Relaxed crystal structures

HgBr2 (Pnma), relaxed in r2SCAN+rVV10:
{"group": "Pnma", "cell": {"a": 13.255, "b": 6.31, "c": 4.459}, "sites": [["Hg", "4c", 0.1226, 0.25, 0.0335], ["Br", "4c", 0.2683, 0.25, 0.3664], ["Br", "4c", 0.4773, 0.25, 0.8016]]}

YbI2 (Pnma), relaxed in r2SCAN+rVV10:
{"group": "Pnma", "cell": {"a": 8.157, "b": 5.026, "c": 10.184}, "sites": [["Yb", "4c", 0.2379, 0.25, 0.0958], ["I", "4c", 0.0046, 0.25, 0.8439], ["I", "4c", 0.1392, 0.25, 0.412]]}

YbBr2 (Pnma), relaxed in r2SCAN+rVV10:
{"group": "Pnma", "cell": {"a": 7.613, "b": 4.589, "c": 9.181}, "sites": [["Yb", "4c", 0.2428, 0.25, 0.1064], ["Br", "4c", 0.0141, 0.25, 0.8396], ["Br", "4c", 0.1417, 0.25, 0.4205]]}

HgBr2 (Pnma), relaxed in r2SCAN+rVV10:
{"group": "Pnma", "cell": {"a": 14.233, "b": 6.423, "c": 4.105}, "sites": [["Hg", "4c", 0.1605, 0.25, 0.101], ["Br", "4c", 0.3059, 0.25, 0.4325], ["Br", "4c", 0.5327, 0.25, 0.8016]]}

HgBr2 (Pnma), relaxed in r2SCAN+rVV10:
{"group": "Pnma", "cell": {"a": 12.331, "b": 5.66, "c": 5.45}, "sites": [["Hg", "4c", 0.1258, 0.25, -0.0247], ["Br", "4c", 0.2743, 0.25, 0.6773], ["Br", "4c", 0.9778, 0.25, 0.2751]]}

HgBrCl (Pnma), relaxed in r2SCAN+rVV10:
{"group": "Pnma", "cell": {"a": 13.104, "b": 6.138, "c": 4.269}, "sites": [["Hg", "4c", 0.1161, 0.25, 0.0267], ["Cl", "4c", 0.2541, 0.25, 0.3634], ["Br", "4c", 0.4647, 0.25, 0.8038]]}

YbBrCl (Pnma), relaxed in r2SCAN+rVV10:
{"group": "Pnma", "cell": {"a": 7.56, "b": 4.28, "c": 8.785}, "sites": [["Yb", "4c", 0.2716, 0.25, 0.1294], ["Br", "4c", 0.0245, 0.25, 0.833], ["Cl", "4c", 0.1459, 0.25, 0.435]]}

HgBrCl (P21/c), relaxed in r2SCAN+rVV10:
{"group": "P2_1/c", "cell": {"a": 6.65, "b": 4.048, "c": 13.936, "beta": 109.74}, "sites": [["Hg", "4e", 0.2566, 0.0796, 0.1277], ["Cl", "4e", 0.2599, 0.4298, 0.2617], ["Br", "4e", 0.2458, 0.7894, 0.4867]]}

HgBrCl (P212121), relaxed in r2SCAN+rVV10:
{"group": "P2_12_12_1", "cell": {"a": 12.189, "b": 7.391, "c": 4.016}, "sites": [["Hg", "4a", 0.2559, 0.2499, 0.2531], ["Br", "4a", 0.3869, 0.3932, 0.6474], ["Cl", "4a", 0.1343, 0.1125, 0.8651]]}
